Relaxed structures from a DFT study of interstitial H in amorphous In-Ga-Zn oxide (In:Ga:Zn = 2:1:1)

They can include metastable forms and reference structures, such as a clean host or a free molecule. Learned potentials proposed many of the starting structures, and made any amorphous part.

A periodic cell (Ga18HIn36O99Zn18, charge -1), relaxed in r2SCAN:
172
Lattice="13.0015 0 0 0 13.0015 0 0 0 13.0015" pbc="T T T"
O 0.47 0.435 0.058
O 3.117 1.647 0.074
O 9.053 1.796 0.123
O 12.055 6.31 0.069
Zn 7.272 2.869 0.244
In 2.69 3.644 0.226
O 0.674 4.127 0.334
Ga 2.164 12.676 0.44
O 7.797 6.292 0.473
In 9.534 12.629 0.494
In 1.09 6.4 0.58
Ga 7.822 8.147 0.643
O 9.588 8.739 0.632
O 11.27 11.381 0.572
O 6.468 1.061 0.728
O 4.58 10.652 0.744
In 3.837 8.66 0.764
O 5.689 4.006 0.859
O 3.104 5.565 0.945
Ga 9.201 5.218 0.985
O 5.375 7.347 1.039
Zn 4.639 1.438 1.245
O 1.864 8.296 1.15
O 11.301 3.574 1.421
O 1.128 11.27 1.39
Ga 9.912 2.428 1.664
O 12.125 8.652 1.73
Zn 7.175 10.881 1.821
O 8.435 3.703 1.867
Ga 0.777 9.525 1.925
In 12.492 12.669 1.863
O 3.276 12.975 1.929
O 10.587 0.737 2.105
In 10.461 9.942 2.149
O 7.251 8.957 2.244
O 2.417 3.268 2.348
O 9.009 11.45 2.282
In 0.153 3.556 2.43
O 10.016 5.985 2.43
Zn 6.87 0.74 2.717
O 0.974 5.68 2.688
Ga 2.882 5.054 2.802
In 4.272 11.307 2.783
O 0.382 1.376 2.855
O 5.457 2.12 2.918
In 6.213 4.099 2.914
Zn 11.321 7.294 2.914
Zn 2.394 1.432 3.002
In 5.724 7.623 3.099
O 4.133 9.096 3.068
O 6.227 11.926 3.224
O 4.623 5.621 3.433
O 11.634 11.351 3.453
O 7.336 5.711 3.705
O 9.996 8.661 3.825
O 0.94 9.454 3.77
O 8.373 1.112 3.852
Ga 9.136 5.275 3.872
In 9.757 12.435 3.981
O 9.933 3.683 4.366
O 3.274 1.1 4.613
Zn 8.281 9.294 4.601
O 12.872 3.476 4.71
O 2.44 4.697 4.691
In 0.931 6.318 4.712
O 11.893 6.561 4.709
O 3.5 11.312 4.715
Zn 5.025 1.796 4.806
Ga 12.906 10.642 4.772
In 12.73 1.205 4.891
In 2.814 9.351 4.862
O 0.733 12.307 4.86
O 6.573 8.104 5.008
Ga 9.329 2.098 5.099
O 5.942 3.591 5.112
O 10.743 0.878 5.201
O 2.586 7.341 5.248
O 8.523 11.189 5.198
Zn 11.396 4.59 5.398
Zn 6.746 11.946 5.409
In 4.376 4.952 5.5
Ga 2.479 12.703 5.486
O 9.396 6.124 5.558
Zn 7.428 6.451 5.619
In 10.63 7.997 5.819
O 5.87 0.522 5.977
O 11.826 9.763 6.01
O 1.276 1.457 6.234
In 1.464 3.565 6.311
O 1.467 10.175 6.447
O 8.758 8.69 6.559
O 3.594 3.39 6.733
Zn 6.994 3.373 6.727
O 8.656 2.363 6.754
O 0.976 5.764 6.827
O 3.885 9.016 6.762
In 5.901 8.719 6.929
O 4.771 6.257 7.074
O 6.647 10.65 7.142
O 7.355 5.3 7.21
O 11.248 4.556 7.345
In 2.821 7.052 7.336
O 2.995 12.592 7.364
In 8.874 10.464 7.567
In 4.946 0.721 7.796
In 9.354 5.506 7.838
In 12.881 10.34 7.819
O 10.728 7.154 7.916
O 12.639 12.501 7.926
In 2.974 10.516 7.954
O 9.455 12.333 8.082
In 1.266 0.841 8.236
O 0.428 2.886 8.239
O 6.458 2.348 8.308
In 8.272 1.048 8.421
In 12.598 5.987 8.375
Ga 3.759 3.599 8.528
O 10.942 10.158 8.705
O 2.48 4.912 8.82
O 6.48 12.795 8.838
O 3.449 1.771 8.898
In 6.105 5.972 8.885
O 6.191 8.034 8.875
Ga 11.095 12.608 8.942
In 11.403 3.151 9.006
O 12.905 7.935 9.123
Ga 6.268 11.004 9.077
O 10.414 1.358 9.189
O 4.569 10.329 9.243
O 2.957 7.673 9.296
Ga 11.093 8.425 9.307
O 1.399 10.351 9.318
O 9.509 4.045 9.412
O 5.175 4.224 9.504
O 7.882 10.148 9.622
O 8.08 6.237 9.76
Zn 1.193 3.647 9.92
O 12.495 4.711 10.108
Zn 4.647 8.481 10.112
Ga 6.373 2.829 10.164
O 1.234 1.352 10.338
Zn 8.062 8.145 10.265
O 7.907 1.522 10.527
In 3.113 5.83 10.598
In 1.412 8.661 10.581
O 10.077 8.034 10.739
O 11.954 12.473 10.652
Ga 8.688 4.851 10.839
In 3.264 1.381 11.009
O 5.039 6.516 10.996
O 5.304 1.664 11.12
O 2.755 3.719 11.142
O 5.833 11.462 11.138
Zn 9.783 1.527 11.225
Ga 12.807 0.939 11.424
O 11.629 2.375 11.392
O 7.138 4.025 11.474
O 1.634 6.819 11.595
Zn 7.532 10.408 11.592
H 9.738 12.801 11.614
O 3.544 9.222 11.655
O 12.728 9.295 11.742
In 6.713 0.244 11.793
O 3 12.303 11.816
Ga 4.236 10.941 11.89
Zn 12.145 11.05 11.873
O 7.163 8.594 11.979
In 11.875 4.321 12.312
O 9.812 4.82 12.285
In 11.216 8.077 12.528
In 5.848 5.749 12.759
O 7.72 11.678 12.993

A periodic cell (Ga18HIn36O99Zn18, charge -1), relaxed in HSE06:
172
Lattice="13.0015 0 0 0 13.0015 0 0 0 13.0015" pbc="T T T"
O 0.476 0.443 0.055
O 3.127 1.662 0.068
O 9.063 1.778 0.094
O 12.084 6.319 0.051
Zn 7.278 2.884 0.241
In 2.656 3.635 0.225
O 0.663 4.136 0.334
Ga 2.161 12.668 0.438
O 7.782 6.3 0.493
In 9.539 12.615 0.474
In 1.104 6.4 0.585
O 9.624 8.717 0.644
O 11.274 11.38 0.564
O 6.466 1.083 0.716
Ga 7.859 8.149 0.655
In 3.821 8.676 0.749
O 4.528 10.658 0.747
O 5.723 4.041 0.879
O 3.097 5.534 0.948
Ga 9.182 5.218 0.991
O 5.32 7.352 1.071
Zn 4.639 1.441 1.245
O 1.867 8.295 1.161
O 11.319 3.563 1.413
O 1.112 11.274 1.368
Ga 9.928 2.421 1.616
O 12.135 8.657 1.742
O 8.462 3.683 1.842
Zn 7.191 10.884 1.834
In 12.483 12.676 1.844
Ga 0.782 9.532 1.921
O 3.269 12.979 1.923
O 10.583 0.731 2.07
In 10.481 9.944 2.146
O 7.239 8.953 2.223
O 2.398 3.264 2.348
O 9.031 11.44 2.264
In 0.156 3.558 2.428
O 10.014 5.97 2.433
Zn 6.868 0.752 2.709
O 0.981 5.678 2.691
O 0.361 1.375 2.848
Ga 2.881 5.045 2.8
In 4.266 11.314 2.783
O 5.452 2.128 2.92
In 6.19 4.106 2.931
Zn 11.306 7.297 2.92
Zn 2.373 1.42 3.001
In 5.706 7.667 3.106
O 4.128 9.115 3.093
O 6.213 11.937 3.191
O 4.618 5.625 3.447
O 11.634 11.368 3.438
O 7.349 5.665 3.718
O 8.379 1.106 3.841
O 10.013 8.675 3.827
O 0.957 9.506 3.757
Ga 9.148 5.269 3.884
In 9.754 12.44 3.956
O 9.925 3.684 4.403
O 3.23 1.11 4.629
Zn 8.316 9.315 4.649
O 12.881 3.483 4.693
O 2.444 4.708 4.691
In 0.928 6.288 4.716
O 11.902 6.562 4.715
O 3.489 11.321 4.703
Zn 4.994 1.783 4.802
Ga 12.902 10.666 4.75
In 12.729 1.216 4.878
In 2.797 9.369 4.872
O 0.72 12.329 4.871
O 6.582 8.098 5.018
Ga 9.329 2.083 5.093
O 5.919 3.58 5.126
O 10.75 0.876 5.168
O 8.521 11.22 5.174
O 2.505 7.383 5.295
Zn 11.406 4.58 5.404
Zn 6.76 11.961 5.44
In 4.367 4.935 5.503
Ga 2.47 12.69 5.493
O 9.399 6.143 5.558
Zn 7.428 6.431 5.608
In 10.656 8.001 5.817
O 5.82 0.505 5.98
O 11.862 9.756 5.994
O 1.232 1.482 6.248
In 1.46 3.564 6.311
O 1.48 10.236 6.448
O 8.818 8.722 6.563
O 8.627 2.301 6.739
O 3.566 3.404 6.744
Zn 6.996 3.36 6.733
O 0.975 5.718 6.829
O 3.874 9.026 6.759
In 5.876 8.722 6.918
O 4.758 6.245 7.054
O 6.679 10.618 7.144
O 7.372 5.293 7.217
O 11.245 4.542 7.347
In 2.825 7.043 7.339
O 2.979 12.607 7.373
In 8.896 10.442 7.633
In 4.939 0.725 7.808
In 9.366 5.512 7.832
In 12.879 10.379 7.793
O 10.745 7.134 7.907
O 12.639 12.516 7.949
In 2.966 10.527 7.955
O 9.461 12.314 8.132
In 1.262 0.86 8.235
O 6.458 2.33 8.314
O 0.422 2.888 8.263
In 8.26 1.024 8.421
In 12.601 5.953 8.367
Ga 3.761 3.607 8.533
O 10.964 10.112 8.684
O 2.492 4.919 8.843
O 6.154 8.016 8.845
O 6.475 12.774 8.799
O 3.462 1.781 8.904
In 6.117 5.971 8.877
In 11.406 3.162 9.02
Ga 11.101 12.648 8.957
O 12.912 7.863 9.147
Ga 6.27 10.991 9.059
O 10.409 1.381 9.18
O 4.569 10.339 9.221
O 2.95 7.658 9.289
Ga 11.124 8.393 9.299
O 1.385 10.305 9.291
O 9.53 4.079 9.413
O 5.197 4.226 9.478
O 7.87 10.129 9.63
O 8.069 6.242 9.769
Zn 1.197 3.659 9.925
O 12.494 4.711 10.113
Zn 4.628 8.483 10.09
Ga 6.375 2.818 10.159
O 1.249 1.332 10.335
Zn 8.099 8.133 10.308
O 7.901 1.483 10.513
In 3.122 5.83 10.61
In 1.396 8.634 10.562
O 10.107 8.03 10.736
O 11.952 12.489 10.658
Ga 8.688 4.855 10.839
In 3.268 1.39 11.012
O 5.038 6.493 11.022
O 5.305 1.65 11.104
O 5.822 11.476 11.141
Zn 9.782 1.522 11.213
O 2.754 3.724 11.151
Ga 12.818 0.95 11.423
O 11.639 2.383 11.392
O 7.161 3.994 11.457
O 1.675 6.835 11.617
O 3.559 9.232 11.645
Zn 7.497 10.413 11.599
H 9.747 12.766 11.605
O 12.728 9.293 11.726
In 6.711 0.249 11.802
O 3.001 12.316 11.817
Ga 4.227 10.95 11.889
Zn 12.15 11.052 11.867
O 7.193 8.596 12.002
In 11.868 4.331 12.317
O 9.811 4.85 12.29
In 11.236 8.073 12.521
In 5.826 5.781 12.8
O 7.715 11.692 12.992

A periodic cell (Ga18HIn36O99Zn18, charge -1), relaxed in r2SCAN:
172
Lattice="13.0015 0 0 0 13.0015 0 0 0 13.0015" pbc="T T T"
O 0.503 0.488 0.04
O 3.228 1.746 0.029
O 12.042 6.362 0.08
In 9.309 12.284 0.064
Zn 7.119 2.926 0.184
In 2.788 3.724 0.194
O 0.755 4.209 0.276
Ga 2.137 12.609 0.421
O 7.829 6.242 0.484
O 6.622 1.057 0.635
In 1.079 6.452 0.581
O 11.222 11.484 0.593
In 3.834 8.635 0.745
Ga 7.811 8.107 0.757
O 9.6 8.611 0.785
O 4.459 10.638 0.773
O 5.604 4.056 0.857
Ga 9.238 5.113 0.935
O 3.127 5.66 0.95
O 5.454 7.409 1.048
Zn 4.72 1.347 1.15
O 1.864 8.332 1.169
O 11.384 3.53 1.279
Ga 10.072 2.268 1.431
O 1.1 11.305 1.424
O 8.533 3.448 1.528
O 12.13 8.686 1.711
In 12.433 12.738 1.804
O 3.28 0.012 1.86
Ga 0.767 9.555 1.946
O 8.918 11.49 2.029
In 10.471 9.98 2.134
O 2.445 3.31 2.304
O 10.68 0.84 2.401
In 0.191 3.544 2.354
O 10.028 5.87 2.406
O 7.294 8.816 2.448
Zn 6.945 0.748 2.622
O 0.966 5.703 2.674
Zn 7.301 10.711 2.719
O 0.438 1.38 2.817
Ga 2.858 5.091 2.786
Zn 11.272 7.278 2.827
In 4.191 11.32 2.76
Zn 2.435 1.461 2.942
O 5.47 2.069 2.853
In 6.104 4.068 2.922
O 4.117 9.104 3.117
In 5.626 7.603 3.155
O 6.081 12.053 3.254
O 4.607 5.637 3.446
O 11.573 11.337 3.448
O 7.355 5.563 3.676
O 10.052 8.628 3.805
O 0.899 9.456 3.798
In 9.736 12.486 3.839
Ga 9.163 5.254 3.891
O 8.261 1.04 3.978
O 9.933 3.657 4.368
O 3.237 1.148 4.607
O 12.884 3.435 4.649
Zn 8.299 9.087 4.612
O 2.421 4.706 4.662
In 0.932 6.359 4.691
O 11.88 6.534 4.673
O 8.291 11.077 4.69
O 3.414 11.357 4.688
In 12.661 1.189 4.808
Zn 5.044 1.691 4.754
Ga 12.839 10.648 4.773
In 2.778 9.39 4.902
O 0.672 12.296 4.863
Ga 9.335 2.069 5.089
O 5.863 3.545 5.09
O 6.553 7.987 5.057
O 10.7 0.81 5.281
Zn 11.442 4.56 5.328
O 2.592 7.366 5.26
Zn 6.753 11.974 5.435
In 4.324 4.921 5.515
O 9.346 6.148 5.546
Ga 2.414 12.756 5.478
Zn 7.339 6.298 5.595
In 10.665 7.986 5.798
O 5.866 0.511 6.035
O 11.804 9.777 6.053
O 1.193 1.418 6.22
In 1.452 3.522 6.251
O 8.804 8.744 6.537
O 1.459 10.151 6.51
O 8.637 2.398 6.728
Zn 6.937 3.331 6.687
O 3.54 3.386 6.753
O 0.998 5.749 6.774
O 3.918 9.072 6.771
In 5.934 8.771 6.912
O 4.774 6.243 7.05
O 7.346 5.238 7.219
O 6.728 10.694 7.166
O 11.288 4.552 7.268
In 2.842 7.06 7.343
O 2.99 12.616 7.356
In 8.929 10.374 7.742
In 9.371 5.461 7.759
In 4.957 0.693 7.859
O 10.732 7.123 7.871
In 12.863 10.29 7.877
In 2.967 10.541 7.984
O 12.652 12.459 8.009
O 9.452 12.313 8.129
In 1.293 0.831 8.239
O 6.432 2.32 8.278
O 0.53 2.911 8.259
In 12.63 6.039 8.283
In 8.283 1.074 8.355
Ga 3.75 3.625 8.542
O 2.546 5.026 8.793
O 6.116 8.059 8.848
O 10.887 10.059 8.782
O 3.479 1.793 8.921
In 6.084 5.998 8.859
Ga 11.098 12.733 8.92
In 11.504 3.231 8.954
O 12.925 8.004 9.032
O 6.517 12.796 8.964
O 10.435 1.47 9.051
Ga 6.307 10.988 9.13
O 2.943 7.755 9.282
Ga 11.093 8.313 9.328
O 4.563 10.463 9.307
O 9.585 4.115 9.402
O 1.396 10.415 9.361
O 5.201 4.231 9.483
O 7.873 10.04 9.612
O 8.007 6.249 9.767
Zn 1.236 3.761 9.895
O 12.562 4.846 10.03
Ga 6.392 2.857 10.125
Zn 4.633 8.542 10.087
O 1.289 1.201 10.326
O 8.03 1.68 10.423
Zn 8.085 8.096 10.4
H 9.888 10.516 10.518
In 3.114 5.913 10.601
In 1.395 8.721 10.595
O 10.107 7.735 10.714
O 11.665 12.65 10.749
Ga 8.704 4.899 10.811
In 3.315 1.366 11.008
Zn 9.9 1.846 11.03
O 5.051 6.547 11.001
O 5.401 1.624 11.089
O 2.776 3.773 11.092
O 11.809 2.522 11.199
O 6 11.354 11.302
Ga 12.827 0.961 11.405
O 7.149 4.044 11.475
O 9.876 10.501 11.489
In 6.914 0.238 11.623
O 1.627 6.882 11.596
O 3.575 9.227 11.648
Zn 7.811 10.464 11.649
O 12.679 9.325 11.693
Zn 11.862 11.018 11.778
O 3.075 12.313 11.837
Ga 4.304 10.937 11.913
O 7.261 8.688 12.096
In 11.953 4.414 12.244
O 9.854 4.769 12.223
In 11.165 8.126 12.508
In 5.871 5.796 12.755
O 9.656 1.36 12.868

A periodic cell (Ga18HIn36O99Zn18, charge -1), relaxed in HSE06:
172
Lattice="13.0015 0 0 0 13.0015 0 0 0 13.0015" pbc="T T T"
O 0.51 0.492 0.037
O 3.249 1.767 0.01
O 12.074 6.368 0.064
In 9.314 12.292 0.074
Zn 7.131 2.944 0.194
In 2.741 3.71 0.183
O 0.74 4.221 0.277
Ga 2.131 12.595 0.42
O 7.804 6.261 0.508
O 6.612 1.08 0.645
In 1.096 6.448 0.584
O 11.22 11.484 0.58
In 3.817 8.659 0.725
Ga 7.851 8.122 0.775
O 9.64 8.591 0.79
O 4.431 10.647 0.787
O 5.654 4.088 0.891
Ga 9.213 5.128 0.938
O 3.128 5.619 0.944
O 5.391 7.422 1.083
Zn 4.713 1.365 1.16
O 1.872 8.324 1.184
O 11.407 3.519 1.278
Ga 10.086 2.27 1.407
O 1.084 11.303 1.402
O 8.565 3.449 1.512
O 12.142 8.689 1.72
In 12.425 12.742 1.784
O 3.268 0.016 1.854
Ga 0.774 9.556 1.942
O 8.938 11.468 2.02
In 10.492 9.98 2.126
O 2.424 3.3 2.3
O 10.669 0.824 2.36
In 0.194 3.544 2.358
O 10.024 5.86 2.409
O 7.287 8.818 2.444
Zn 6.923 0.758 2.635
O 0.983 5.698 2.677
Zn 7.313 10.721 2.72
O 0.411 1.38 2.814
Ga 2.862 5.076 2.78
Zn 11.259 7.282 2.831
In 4.18 11.33 2.768
Zn 2.407 1.448 2.946
O 5.455 2.086 2.867
In 6.083 4.079 2.952
In 5.606 7.643 3.167
O 4.11 9.125 3.154
O 6.067 12.05 3.231
O 11.572 11.348 3.433
O 4.604 5.65 3.461
O 7.37 5.519 3.701
O 10.064 8.64 3.802
O 0.916 9.504 3.785
In 9.737 12.491 3.809
Ga 9.175 5.24 3.898
O 8.277 1.04 3.953
O 9.934 3.651 4.397
O 3.193 1.154 4.622
O 12.895 3.445 4.639
Zn 8.319 9.107 4.633
O 2.432 4.705 4.661
In 0.93 6.313 4.699
O 11.892 6.535 4.678
O 8.278 11.093 4.66
O 3.404 11.362 4.683
In 12.664 1.201 4.804
Zn 5.005 1.692 4.761
Ga 12.839 10.671 4.753
In 2.76 9.401 4.914
O 0.661 12.319 4.869
Ga 9.335 2.052 5.084
O 5.843 3.542 5.111
O 6.556 7.989 5.067
O 10.708 0.806 5.242
Zn 11.448 4.552 5.338
O 2.504 7.399 5.321
Zn 6.739 11.963 5.444
In 4.316 4.908 5.523
O 9.36 6.151 5.544
Ga 2.404 12.742 5.487
Zn 7.357 6.301 5.59
In 10.688 7.992 5.789
O 5.822 0.494 6.024
O 11.841 9.767 6.034
O 1.153 1.441 6.24
In 1.449 3.518 6.262
O 8.863 8.769 6.529
O 1.468 10.222 6.502
O 8.613 2.341 6.715
Zn 6.946 3.332 6.699
O 3.52 3.398 6.77
O 0.986 5.686 6.777
O 3.896 9.076 6.769
In 5.896 8.765 6.906
O 4.766 6.231 7.036
O 6.743 10.655 7.147
O 7.369 5.244 7.228
O 11.282 4.535 7.277
In 2.846 7.04 7.359
O 2.975 12.634 7.365
In 9.386 5.463 7.754
In 12.865 10.321 7.849
In 8.934 10.362 7.768
In 4.953 0.706 7.855
O 10.744 7.109 7.862
In 2.96 10.555 7.979
O 12.652 12.468 8.021
In 1.284 0.842 8.242
O 9.456 12.299 8.151
O 6.434 2.31 8.282
O 0.525 2.908 8.29
In 12.623 6.014 8.272
In 8.271 1.048 8.354
Ga 3.757 3.633 8.554
O 2.567 5.043 8.807
O 6.078 8.034 8.82
O 10.909 10.037 8.757
O 3.499 1.803 8.931
In 6.102 5.99 8.862
Ga 11.099 12.746 8.922
O 6.512 12.777 8.893
O 10.439 1.479 9.038
In 11.505 3.235 8.972
O 12.932 7.953 9.032
Ga 6.306 10.983 9.105
O 2.936 7.742 9.283
Ga 11.115 8.301 9.313
O 1.387 10.374 9.334
O 4.568 10.457 9.267
O 9.596 4.138 9.401
O 5.225 4.229 9.47
O 7.856 10.023 9.605
O 7.996 6.255 9.797
Zn 1.236 3.795 9.893
O 12.554 4.854 10.029
Ga 6.4 2.831 10.125
Zn 4.618 8.551 10.068
O 1.311 1.158 10.325
O 8.032 1.626 10.409
Zn 8.121 8.088 10.452
H 9.877 10.517 10.496
In 3.127 5.919 10.614
In 1.368 8.693 10.565
O 10.133 7.752 10.71
O 11.671 12.664 10.743
Ga 8.701 4.89 10.813
In 3.327 1.352 11.006
Zn 9.908 1.805 11.012
O 5.051 6.523 11.038
O 5.411 1.591 11.074
O 2.768 3.792 11.091
O 11.822 2.527 11.199
O 5.988 11.379 11.284
Ga 12.843 0.965 11.399
O 7.176 3.997 11.46
O 9.869 10.517 11.462
O 1.666 6.904 11.616
O 3.605 9.244 11.645
Zn 7.801 10.482 11.637
In 6.927 0.238 11.667
O 12.675 9.319 11.673
Zn 11.842 11.012 11.761
O 3.081 12.317 11.847
Ga 4.313 10.95 11.925
O 7.289 8.707 12.128
O 9.853 4.821 12.23
In 11.94 4.416 12.257
In 11.188 8.115 12.5
In 5.836 5.83 12.812
O 9.668 1.357 12.854
